Relaxed structures from a DFT study of an O vacancy holding one H in amorphous InGaZnO4 of low density (5.24 g/cm³)

They can include metastable forms and reference structures, such as a clean host or a free molecule. Learned potentials proposed many of the starting structures, and made any amorphous part.

A periodic cell (Ga24HIn24O95Zn24, charge +1), relaxed in r2SCAN:
168
Lattice="13.4297 0 0 0 13.4297 0 0 0 13.4297" pbc="T T T"
In 7.787 5.228 0.011
In 11.424 0.279 0.077
O 5.39 10.368 0.101
Zn 4.316 6.061 0.156
O 8.926 9.714 0.215
O 6.846 1.852 0.311
O 12.416 2.344 0.807
O 11.423 7.909 0.771
O 9.87 1.593 0.976
Ga 9.583 11.239 1.12
O 2.006 0.219 1.233
O 8.562 6.465 1.441
O 1.702 3.045 1.546
O 3.33 5.241 1.614
In 9.596 8.202 1.618
O 5.051 12.852 1.627
O 7.916 3.885 1.741
Ga 4.759 10.903 1.667
In 13.265 8.074 1.78
O 12.482 13.13 1.752
Ga 6.659 2.616 2.047
In 0.468 1.305 2.113
O 3.072 10.757 2.215
O 8.521 12.26 2.188
Ga 3.392 3.487 2.26
In 11.065 2.828 2.371
O 10.677 10.436 2.359
Zn 9.237 0.534 2.484
Zn 2.957 12.706 2.54
O 1.711 7.757 2.582
O 5.01 2.833 2.775
O 6.175 10.695 2.831
Zn 12.38 11.508 2.826
Zn 8.809 5.154 2.905
O 7.473 1.277 3.02
O 0.009 9.848 2.991
In 6.602 12.774 3.05
O 10.726 4.694 3.077
Zn 2.04 9.555 3.281
In 2.325 6.009 3.408
O 12.052 7.283 3.419
O 8.732 8.52 3.468
O 12.677 2.249 3.685
O 0.387 4.967 3.687
O 10.095 1.486 3.942
O 1.725 1.587 3.901
O 2.914 3.981 4.024
Zn 9.668 10.223 3.975
Ga 12.06 5.546 4.052
Ga 1.077 3.306 4.293
Ga 6.619 9.787 4.326
O 3.126 12.637 4.412
O 6.212 8.034 4.535
O 12.127 12.622 4.516
O 7.999 5.541 4.626
Ga 11.735 0.966 4.727
Ga 7.949 7.361 4.703
In 12.672 8.699 4.785
Zn 8.145 1.343 4.91
Zn 4.588 3.253 4.952
O 3.423 6.568 5.058
O 2.933 9.381 5.115
O 8.106 10.687 5.084
O 6.654 13.189 5.08
Ga 2.629 0.733 5.278
Zn 4.49 8.175 5.421
O 11.009 9.833 5.373
O 6.645 2.612 5.524
Zn 3.633 11.184 5.491
O 5.484 10.521 5.672
O 4.183 1.554 5.818
O 0.351 10.201 5.808
O 11.829 5.549 5.9
O 0.574 7.515 5.978
O 0.95 3.635 6.088
In 12.204 11.482 6.249
Ga 6.851 11.677 6.226
In 7.508 4.307 6.271
O 8.649 7.943 6.286
Ga 1.621 9.028 6.414
Ga 5.849 1.066 6.482
O 11.79 1.4 6.531
O 1.485 0.705 6.707
O 8.524 0.805 6.717
O 4.753 4.42 6.668
Ga 3.593 5.853 6.72
In 0.313 5.544 6.791
In 9.489 9.827 6.884
O 9.375 3.739 7.002
Zn 9.991 1.955 7.218
O 10.406 11.697 7.341
In 0.157 2.246 7.364
Zn 10.953 4.662 7.423
O 4.581 7.421 7.359
O 3.095 11.661 7.375
O 5.914 12.807 7.433
O 2.145 5.74 7.836
O 7.199 5.668 7.804
O 7.847 10.946 7.76
In 8.929 6.903 8.044
O 13.048 11.955 8.07
O 12.681 4.046 8.207
O 2.079 8.95 8.156
Ga 4.673 11.733 8.249
In 1.502 12.717 8.237
In 8.889 12.829 8.181
O 5.809 1.85 8.257
Zn 4.865 3.496 8.329
Ga 6.028 6.968 8.364
O 10.221 8.56 8.406
Zn 11.958 13.409 8.506
O 5.312 10.102 8.791
O 10.334 0.834 8.941
Zn 1.393 7.29 8.887
O 0.132 1.088 9.085
O 13.076 6.61 9.127
O 7.449 8.037 9.065
O 10.21 5.725 9.222
In 3.785 8.8 9.348
Ga 5.944 0.656 9.648
In 7.254 10.078 9.624
In 11.387 7.629 9.738
O 4.585 12.768 9.785
O 7.544 13.142 9.771
O 4.396 4.057 10.05
O 5.229 7.009 10.043
In 12.772 4.772 10.174
O 1.751 12.581 10.336
O 2.557 7.431 10.409
Zn 3.691 5.794 10.462
Zn 10.59 1.698 10.611
O 8.87 11.002 10.726
Zn 0.502 0.563 10.889
O 11.107 3.572 10.905
Zn 7.007 7.281 10.967
Ga 3.364 12.046 11.007
Ga 9.852 5.05 11.123
O 3.612 10.204 11.079
O 5.828 1.434 11.314
O 11.47 8.903 11.394
Ga 8.43 12.731 11.373
O 11.501 6.138 11.504
O 6.491 9.143 11.493
O 8.459 6.249 11.616
O 12.187 0.964 11.697
O 0.407 3.9 11.732
O 9.242 0.91 11.826
In 5.115 3.299 11.84
Zn 10.214 10.23 11.918
H 1.384 1.278 12.195
O 2.901 5.488 12.246
Zn 2.118 7.401 12.342
Ga 4.708 9.272 12.258
Zn 12.368 2.889 12.412
O 8.902 3.785 12.376
Ga 12.083 7.575 12.55
O 3.773 13.008 12.52
O 7.258 12.278 12.687
O 5.796 4.96 12.902
O 3.911 7.874 13.043
Zn 7.238 10.326 12.951
O 10.394 11.931 13.041
In 5.726 0.145 13.098
Ga 2.663 0.916 13.129
Ga 8.6 2.122 13.1
O 3.578 2.547 13.081
O 0.397 7.582 13.145
In 1.907 4.009 13.165

A periodic cell (Ga24HIn24O95Zn24, charge +1), relaxed in HSE06:
168
Lattice="13.4297 0 0 0 13.4297 0 0 0 13.4297" pbc="T T T"
In 11.46 0.267 0.093
O 5.418 10.302 0.141
Zn 4.307 6.059 0.176
O 8.929 9.728 0.234
O 6.868 1.813 0.326
O 12.444 2.375 0.813
O 11.395 7.914 0.786
O 9.907 1.597 0.96
Ga 9.597 11.245 1.135
O 2.035 0.255 1.249
O 8.52 6.443 1.404
O 1.748 3.088 1.511
In 9.541 8.168 1.568
O 5.078 12.836 1.621
O 7.896 3.876 1.729
O 3.434 5.301 1.709
Ga 4.782 10.897 1.677
O 12.537 13.158 1.749
In 13.247 8.094 1.783
Ga 6.653 2.604 2.046
In 0.499 1.348 2.104
O 8.498 12.304 2.118
O 3.095 10.752 2.213
Ga 3.41 3.537 2.271
In 11.094 2.825 2.372
O 10.684 10.51 2.398
Zn 9.232 0.564 2.469
Zn 2.957 12.688 2.541
O 1.688 7.754 2.577
O 5.004 2.82 2.753
Zn 12.391 11.537 2.838
Zn 8.807 5.144 2.881
O 6.176 10.704 2.862
O 7.472 1.283 3.035
O 0.008 9.85 2.994
In 6.622 12.774 3.043
O 10.737 4.689 3.058
Zn 2.044 9.549 3.267
In 2.326 6.026 3.405
O 12.084 7.283 3.426
O 8.78 8.47 3.45
O 12.69 2.253 3.679
O 0.398 4.969 3.691
O 10.121 1.485 3.925
O 1.719 1.603 3.907
O 2.912 3.988 4.033
Ga 12.068 5.545 4.037
Zn 9.686 10.162 3.988
Ga 1.089 3.32 4.306
Ga 6.601 9.799 4.357
O 3.074 12.626 4.421
O 6.233 8.042 4.549
O 12.148 12.632 4.542
O 8.013 5.541 4.618
Ga 11.753 0.974 4.725
Ga 7.967 7.361 4.705
In 12.682 8.699 4.785
Zn 8.136 1.332 4.919
Zn 4.567 3.264 4.977
O 3.394 6.568 5.066
O 2.931 9.376 5.119
O 8.11 10.662 5.091
O 6.666 13.182 5.073
Ga 2.62 0.736 5.275
Zn 4.486 8.151 5.414
O 11.022 9.812 5.398
Zn 3.619 11.183 5.503
O 6.657 2.618 5.565
O 5.482 10.539 5.69
O 4.193 1.536 5.783
O 0.347 10.189 5.815
O 11.84 5.542 5.883
O 0.557 7.521 5.996
O 0.945 3.641 6.096
Ga 6.864 11.682 6.226
In 7.56 4.306 6.259
O 8.685 7.932 6.284
In 12.208 11.469 6.251
Ga 1.621 9.021 6.417
Ga 5.836 1.066 6.485
O 11.815 1.419 6.527
O 1.525 0.744 6.739
O 8.568 0.773 6.702
O 4.69 4.41 6.686
Ga 3.563 5.856 6.727
In 0.311 5.544 6.772
In 9.5 9.818 6.898
O 9.395 3.731 7.012
Zn 10.006 1.942 7.221
O 4.577 7.402 7.348
In 0.166 2.26 7.374
Zn 10.965 4.672 7.413
O 3.101 11.672 7.391
O 10.423 11.672 7.357
O 5.915 12.808 7.421
O 7.2 5.673 7.769
O 2.111 5.753 7.832
O 7.857 10.946 7.762
O 13.071 11.977 8.043
In 8.913 6.913 8.055
O 12.69 4.067 8.209
O 2.092 8.941 8.154
Ga 4.685 11.73 8.245
In 1.514 12.731 8.233
In 8.912 12.818 8.173
O 5.77 1.839 8.26
Zn 4.814 3.478 8.335
Ga 6.014 6.947 8.353
O 10.186 8.569 8.443
Zn 11.977 13.423 8.493
O 5.304 10.1 8.806
O 10.343 0.821 8.942
Zn 1.379 7.294 8.901
O 0.133 1.102 9.085
O 7.424 8.027 9.053
O 10.197 5.746 9.221
O 13.059 6.634 9.186
In 3.776 8.801 9.361
Ga 5.942 0.656 9.647
In 7.252 10.061 9.612
O 7.554 13.171 9.734
In 11.367 7.639 9.752
O 4.598 12.759 9.784
O 5.215 6.999 10.026
O 4.357 4.06 10.055
In 12.738 4.785 10.17
O 1.766 12.593 10.325
O 2.55 7.442 10.42
Zn 3.679 5.804 10.506
Zn 10.574 1.686 10.619
O 8.853 11.01 10.719
Zn 0.495 0.564 10.885
O 11.086 3.579 10.898
Zn 6.987 7.277 10.958
Ga 3.371 12.042 10.998
Ga 9.837 5.054 11.128
O 3.622 10.205 11.088
O 5.838 1.433 11.315
Ga 8.392 12.74 11.34
O 11.451 8.904 11.4
O 11.47 6.144 11.523
O 6.489 9.142 11.48
O 8.42 6.215 11.607
O 12.175 0.963 11.713
O 0.385 3.88 11.688
O 9.22 0.894 11.821
In 5.107 3.288 11.806
Zn 10.232 10.276 11.907
H 1.357 1.265 12.227
O 2.86 5.494 12.292
Ga 4.713 9.27 12.266
Zn 12.343 2.893 12.408
O 8.893 3.769 12.378
Zn 2.098 7.417 12.361
O 3.785 12.995 12.515
Ga 12.056 7.585 12.564
O 7.213 12.262 12.628
O 5.774 4.931 12.88
Zn 7.245 10.322 12.935
O 3.549 2.525 12.982
O 3.913 7.864 13.019
In 5.731 0.143 13.099
Ga 2.668 0.889 13.117
Ga 8.61 2.105 13.102
In 1.894 3.939 13.081
O 10.439 11.924 13.07
O 0.367 7.623 13.156
In 7.755 5.19 13.424

A periodic cell (Ga24HIn24O95Zn24, net moment 1 μB), relaxed in r2SCAN:
168
Lattice="13.4297 0 0 0 13.4297 0 0 0 13.4297" pbc="T T T"
In 11.437 0.27 0.037
Zn 4.329 5.994 0.013
O 4.159 2.19 0.159
O 8.889 9.75 0.206
O 5.438 10.145 0.239
O 6.99 1.819 0.345
O 12.428 2.361 0.785
O 11.385 7.875 0.784
O 9.916 1.555 0.976
Ga 9.611 11.234 1.132
O 1.865 0.052 1.204
O 1.842 2.774 1.151
O 3.235 5.174 1.432
O 8.527 6.486 1.436
In 9.543 8.229 1.601
O 8.073 3.852 1.721
Ga 4.776 10.906 1.698
O 5.02 12.825 1.662
In 13.233 8.07 1.793
O 12.382 13.122 1.783
Ga 3.522 3.332 1.924
Ga 6.768 2.629 2.034
In 0.425 1.262 2.072
O 3.079 10.664 2.199
O 8.537 12.241 2.198
In 11.052 2.827 2.342
O 10.673 10.39 2.373
Zn 9.263 0.514 2.485
O 1.702 7.699 2.536
Zn 2.848 12.593 2.524
O 5.153 3.032 2.761
Zn 8.832 5.179 2.898
O 6.183 10.705 2.88
Zn 12.369 11.493 2.851
O 7.502 1.262 3.036
O 10.739 4.703 3.034
O 0.016 9.831 3.018
In 6.605 12.782 3.037
In 2.33 5.901 3.281
Zn 2.054 9.476 3.284
O 12.074 7.282 3.437
O 8.723 8.504 3.482
O 0.381 4.904 3.575
O 12.674 2.248 3.651
O 2.886 3.846 3.729
O 1.669 1.496 3.854
O 10.113 1.483 3.939
Ga 12.083 5.524 3.998
Zn 9.661 10.198 3.994
Ga 1.101 3.253 4.215
Ga 6.606 9.772 4.357
O 3.042 12.54 4.403
O 6.197 8.011 4.521
O 12.119 12.604 4.543
O 7.992 5.522 4.614
Ga 11.75 0.963 4.713
Ga 7.934 7.34 4.705
Zn 4.593 3.232 4.756
In 12.671 8.696 4.815
Zn 8.18 1.308 4.925
O 3.374 6.476 4.962
O 2.921 9.334 5.13
O 8.107 10.646 5.132
O 6.667 13.163 5.082
Ga 2.617 0.682 5.221
Zn 4.45 8.085 5.357
O 10.998 9.815 5.4
O 6.695 2.549 5.529
Zn 3.638 11.145 5.517
O 4.196 1.522 5.63
O 5.479 10.494 5.699
O 11.849 5.523 5.84
O 0.333 10.192 5.87
O 1.021 3.633 6.007
O 0.571 7.519 6.014
In 7.494 4.275 6.249
Ga 6.835 11.667 6.248
O 8.64 7.901 6.294
In 12.176 11.48 6.294
Ga 5.8 1.034 6.421
O 11.84 1.418 6.514
O 4.738 4.355 6.498
Ga 1.623 9.03 6.452
Ga 3.577 5.779 6.637
O 1.552 0.72 6.711
O 8.641 0.72 6.684
In 0.326 5.52 6.731
In 9.447 9.804 6.897
O 9.375 3.717 6.976
Zn 10.027 1.941 7.204
In 0.216 2.261 7.321
O 4.559 7.328 7.265
Zn 10.95 4.659 7.358
O 3.075 11.625 7.398
O 10.4 11.625 7.412
O 5.848 12.784 7.405
O 7.142 5.622 7.8
O 2.151 5.699 7.798
O 7.815 10.951 7.799
O 12.704 4.057 8.124
In 8.867 6.868 8.067
O 13.059 12.009 8.079
O 5.734 1.811 8.181
Zn 4.883 3.499 8.199
O 2.09 8.913 8.197
In 8.907 12.815 8.221
Ga 5.953 6.921 8.348
Ga 4.647 11.727 8.289
In 1.525 12.743 8.256
O 10.094 8.575 8.481
Zn 12.022 0.05 8.557
Zn 1.376 7.235 8.84
O 5.257 10.085 8.835
O 10.365 0.837 8.944
O 0.204 1.149 9.087
O 13.029 6.638 9.07
O 7.366 7.993 9.056
O 10.211 5.706 9.173
In 3.744 8.785 9.446
In 7.212 10.036 9.63
Ga 5.875 0.731 9.662
In 11.35 7.642 9.726
O 7.519 13.279 9.744
O 4.575 12.765 9.823
O 4.49 4.112 9.89
O 5.119 7.048 10.018
In 12.74 4.79 10.094
Zn 3.603 5.727 10.405
O 1.746 12.589 10.351
O 2.45 7.331 10.452
Zn 10.609 1.698 10.618
O 11.115 3.572 10.838
O 8.752 11.053 10.766
Zn 0.62 0.668 10.916
Zn 6.944 7.241 10.963
Ga 9.854 5.036 11.089
Ga 3.348 12.09 11.087
O 3.569 10.198 11.169
O 5.714 1.571 11.282
O 11.407 8.934 11.385
Ga 8.278 12.802 11.373
O 11.461 6.172 11.47
O 6.466 9.118 11.502
O 8.437 6.224 11.555
O 12.256 0.989 11.69
O 0.377 4.027 11.678
O 9.275 0.882 11.833
In 4.858 3.4 11.853
Zn 10.158 10.278 11.891
H 1.645 1.471 12.09
O 3.229 4.85 12.147
Zn 2.021 7.667 12.305
Ga 4.712 9.24 12.295
Zn 12.433 2.914 12.384
O 9.012 3.795 12.395
Ga 12.005 7.603 12.54
O 7.051 12.359 12.639
O 3.683 13.052 12.587
O 5.873 4.975 12.888
O 3.832 7.783 12.928
Zn 7.206 10.42 12.932
In 5.579 0.375 13.139
Ga 8.674 2.129 13.1
O 0.343 7.674 13.115
O 10.43 11.906 13.057
Ga 2.652 1.078 13.335
In 1.554 4.527 13.361
In 7.836 5.211 13.423

A periodic cell (Ga24HIn24O95Zn24, net moment 1 μB), relaxed in HSE06:
168
Lattice="13.4297 0 0 0 13.4297 0 0 0 13.4297" pbc="T T T"
Zn 4.314 5.994 0.017
In 11.462 0.266 0.056
O 4.179 2.193 0.136
O 8.886 9.768 0.222
O 5.465 10.106 0.263
O 7.005 1.789 0.364
O 12.454 2.363 0.798
O 11.359 7.883 0.798
O 9.945 1.576 0.963
O 1.871 2.768 1.127
Ga 9.615 11.244 1.146
O 1.889 0.065 1.218
O 8.502 6.472 1.399
O 3.271 5.179 1.456
In 9.495 8.209 1.558
O 8.021 3.865 1.708
Ga 4.808 10.904 1.703
O 5.046 12.814 1.66
In 13.215 8.091 1.793
O 12.421 13.131 1.782
Ga 3.52 3.348 1.924
Ga 6.751 2.62 2.036
In 0.449 1.266 2.074
O 8.519 12.288 2.14
O 3.114 10.651 2.204
In 11.09 2.82 2.348
O 10.672 10.445 2.402
Zn 9.249 0.554 2.465
O 1.679 7.687 2.519
Zn 2.856 12.569 2.528
O 5.138 3.015 2.763
Zn 8.827 5.171 2.873
O 6.199 10.715 2.9
Zn 12.367 11.506 2.869
O 10.743 4.69 3.022
O 0.016 9.826 3.025
In 6.622 12.788 3.033
O 7.497 1.275 3.054
In 2.309 5.893 3.252
Zn 2.062 9.459 3.263
O 12.102 7.28 3.443
O 8.778 8.449 3.469
O 0.375 4.897 3.585
O 12.688 2.238 3.652
O 2.863 3.842 3.718
O 1.658 1.493 3.872
O 10.137 1.48 3.925
Ga 12.079 5.524 3.989
Zn 9.679 10.136 4.01
Ga 1.093 3.249 4.221
Ga 6.592 9.783 4.38
O 3.002 12.524 4.417
O 6.217 8.018 4.511
O 8.009 5.52 4.612
O 12.129 12.603 4.575
Ga 11.76 0.961 4.72
Ga 7.948 7.337 4.708
Zn 4.551 3.233 4.756
In 12.681 8.69 4.819
Zn 8.183 1.292 4.94
O 3.348 6.455 4.933
O 2.92 9.318 5.127
O 8.113 10.616 5.143
O 6.69 13.155 5.078
Ga 2.615 0.674 5.226
Zn 4.445 8.044 5.317
O 11.01 9.79 5.425
Zn 3.626 11.134 5.529
O 4.214 1.495 5.59
O 6.731 2.544 5.583
O 5.482 10.511 5.708
O 11.857 5.516 5.83
O 0.328 10.173 5.885
O 1.013 3.628 6.01
O 0.558 7.516 6.029
In 7.554 4.269 6.246
Ga 6.849 11.668 6.249
O 8.656 7.891 6.298
In 12.178 11.46 6.305
Ga 5.795 1.035 6.421
O 11.868 1.436 6.513
O 4.667 4.322 6.497
Ga 1.625 9.015 6.451
Ga 3.553 5.771 6.614
O 8.709 0.672 6.667
O 1.599 0.754 6.748
In 0.328 5.51 6.707
In 9.454 9.792 6.912
O 9.404 3.706 6.994
Zn 10.048 1.924 7.217
O 4.574 7.289 7.207
In 0.229 2.27 7.334
Zn 10.969 4.67 7.366
O 3.082 11.634 7.413
O 10.417 11.59 7.443
O 5.853 12.782 7.392
O 7.145 5.626 7.769
O 2.13 5.713 7.777
O 7.824 10.95 7.805
O 12.724 4.078 8.133
In 8.852 6.876 8.078
O 13.081 12.028 8.057
O 5.696 1.798 8.181
Zn 4.831 3.478 8.198
O 2.115 8.897 8.188
In 8.931 12.802 8.221
Ga 5.94 6.913 8.319
Ga 4.658 11.735 8.289
In 1.537 12.751 8.254
O 10.076 8.568 8.5
Zn 12.043 0.058 8.565
Zn 1.37 7.234 8.845
O 5.245 10.09 8.851
O 10.375 0.821 8.958
O 7.343 7.989 9.041
O 0.207 1.163 9.091
O 13.022 6.658 9.139
O 10.201 5.725 9.171
In 3.73 8.803 9.474
In 7.2 10.024 9.621
Ga 5.875 0.739 9.664
In 11.331 7.643 9.74
O 7.529 13.303 9.716
O 4.589 12.764 9.825
O 4.458 4.112 9.888
O 5.095 7.055 9.977
In 12.725 4.797 10.104
O 1.758 12.595 10.339
Zn 3.59 5.737 10.424
O 2.439 7.353 10.463
Zn 10.598 1.696 10.633
O 11.1 3.585 10.837
O 8.717 11.056 10.775
Zn 0.629 0.674 10.919
Zn 6.919 7.234 10.946
Ga 9.847 5.043 11.099
Ga 3.354 12.103 11.087
O 3.579 10.21 11.186
O 5.721 1.588 11.276
O 11.378 8.942 11.382
Ga 8.243 12.818 11.352
O 8.41 6.205 11.539
O 11.436 6.19 11.491
O 6.453 9.114 11.491
O 0.383 3.998 11.637
O 12.25 0.986 11.709
O 9.25 0.879 11.832
In 4.841 3.406 11.837
Zn 10.163 10.321 11.885
H 1.645 1.489 12.103
O 3.218 4.844 12.157
Zn 1.996 7.709 12.314
Ga 4.712 9.243 12.313
Zn 12.452 2.906 12.386
O 8.999 3.792 12.398
Ga 11.981 7.632 12.55
O 7.008 12.362 12.596
O 3.683 13.072 12.578
O 5.861 4.99 12.841
O 3.82 7.789 12.919
Zn 7.207 10.428 12.908
In 5.575 0.389 13.13
Ga 8.675 2.127 13.103
O 0.309 7.784 13.115
O 10.461 11.909 13.082
Ga 2.663 1.097 13.349
In 1.529 4.536 13.35
In 7.807 5.194 13.403

A periodic cell (Ga24HIn24O95Zn24, charge -1), relaxed in r2SCAN:
168
Lattice="13.4297 0 0 0 13.4297 0 0 0 13.4297" pbc="T T T"
In 11.451 0.276 0.037
Zn 4.34 5.987 0.016
O 4.205 2.198 0.162
O 8.883 9.755 0.21
O 5.442 10.138 0.253
O 7.009 1.803 0.361
O 12.435 2.341 0.764
O 11.36 7.815 0.781
O 9.924 1.558 0.981
O 1.877 2.773 1.112
Ga 9.618 11.232 1.133
O 1.875 0.053 1.205
O 3.44 5.193 1.52
O 8.49 6.49 1.452
In 9.535 8.219 1.597
O 8.049 3.858 1.724
Ga 4.784 10.911 1.709
O 5.031 12.824 1.67
In 13.232 8.077 1.769
O 12.39 13.128 1.788
Ga 3.546 3.346 1.893
Ga 6.769 2.613 2.048
In 0.445 1.28 2.062
O 3.089 10.664 2.213
O 8.547 12.24 2.203
In 11.068 2.836 2.325
O 10.68 10.387 2.373
Zn 9.28 0.512 2.488
O 1.693 7.7 2.538
Zn 2.846 12.593 2.528
O 5.148 2.961 2.781
Zn 12.38 11.497 2.847
Zn 8.822 5.175 2.9
O 6.192 10.706 2.891
O 7.523 1.255 3.049
O 10.734 4.707 3.026
O 0.018 9.836 3.017
In 6.615 12.784 3.042
In 2.35 5.887 3.231
Zn 2.058 9.465 3.281
O 12.071 7.293 3.426
O 8.733 8.496 3.488
O 12.674 2.256 3.638
O 0.385 4.912 3.605
O 2.873 3.823 3.717
O 1.644 1.479 3.876
O 10.122 1.486 3.938
Ga 12.084 5.535 3.983
Zn 9.668 10.188 3.994
Ga 1.104 3.254 4.22
Ga 6.605 9.772 4.37
O 3.047 12.531 4.409
O 6.195 8.011 4.514
O 12.119 12.6 4.546
O 7.986 5.516 4.622
Ga 11.76 0.964 4.703
Zn 4.565 3.217 4.74
Ga 7.93 7.334 4.705
In 12.682 8.702 4.803
Zn 8.195 1.302 4.936
O 3.358 6.463 4.944
O 2.924 9.328 5.137
O 8.113 10.642 5.14
O 6.668 13.158 5.09
Ga 2.612 0.671 5.227
Zn 4.441 8.059 5.341
O 11.003 9.812 5.404
O 6.709 2.529 5.541
Zn 3.638 11.136 5.527
O 4.189 1.513 5.638
O 5.484 10.495 5.71
O 11.833 5.531 5.826
O 0.34 10.198 5.876
O 1.029 3.624 6.014
O 0.562 7.525 6.017
In 7.481 4.267 6.257
O 8.621 7.896 6.3
In 12.177 11.48 6.3
Ga 6.839 11.667 6.259
Ga 5.796 1.031 6.421
O 11.845 1.411 6.504
O 4.733 4.34 6.475
Ga 1.622 9.024 6.459
Ga 3.567 5.764 6.616
O 1.55 0.706 6.717
O 8.666 0.691 6.683
In 0.312 5.517 6.715
In 9.445 9.796 6.898
O 9.367 3.701 6.972
Zn 10.038 1.93 7.206
O 4.562 7.3 7.241
In 0.213 2.254 7.319
Zn 10.934 4.664 7.344
O 3.077 11.622 7.408
O 10.404 11.609 7.427
O 5.845 12.781 7.412
O 7.128 5.609 7.81
O 2.141 5.691 7.777
O 7.812 10.944 7.809
O 12.68 4.041 8.093
In 8.848 6.865 8.078
O 13.058 11.998 8.091
O 5.724 1.815 8.178
Zn 4.859 3.5 8.188
O 2.093 8.9 8.204
In 8.916 12.804 8.237
Ga 4.648 11.724 8.304
In 1.524 12.737 8.266
Ga 5.928 6.906 8.358
O 10.079 8.57 8.483
Zn 12.029 0.038 8.59
Zn 1.383 7.212 8.845
O 5.245 10.076 8.848
O 10.372 0.833 8.955
O 13.024 6.62 9.021
O 0.21 1.14 9.083
O 7.345 7.974 9.069
O 10.209 5.707 9.16
In 3.721 8.79 9.49
In 7.202 10.014 9.638
Ga 5.872 0.744 9.663
In 11.353 7.625 9.708
O 7.522 13.304 9.74
O 4.581 12.771 9.833
O 4.459 4.12 9.87
O 5.093 7.045 10.024
In 12.763 4.767 10.066
Zn 3.576 5.723 10.45
O 1.751 12.596 10.356
O 2.422 7.327 10.477
Zn 10.616 1.712 10.628
O 11.114 3.584 10.831
O 8.733 11.068 10.759
Zn 0.644 0.704 10.919
Zn 6.916 7.203 10.987
Ga 9.879 5.046 11.097
Ga 3.35 12.112 11.108
O 3.579 10.22 11.188
O 5.727 1.59 11.278
O 11.348 8.939 11.354
Ga 8.263 12.819 11.372
O 0.459 3.9 11.523
O 11.503 6.186 11.457
O 6.461 9.104 11.514
O 8.469 6.24 11.554
O 12.258 0.977 11.678
O 9.273 0.889 11.835
In 4.846 3.416 11.839
Zn 10.138 10.295 11.881
H 1.659 1.466 12.087
O 3.236 4.828 12.182
Ga 4.703 9.236 12.314
Zn 12.523 2.904 12.367
O 9.028 3.802 12.413
Zn 1.99 7.625 12.359
Ga 11.997 7.649 12.526
O 7.036 12.363 12.633
O 3.678 13.087 12.596
O 5.907 5.044 12.771
O 3.824 7.777 12.924
Zn 7.201 10.423 12.929
In 5.573 0.393 13.142
Ga 8.683 2.136 13.107
O 0.304 7.967 13.082
O 10.432 11.911 13.06
Ga 2.649 1.145 13.366
In 1.432 4.675 13.352
In 7.838 5.218 13.419
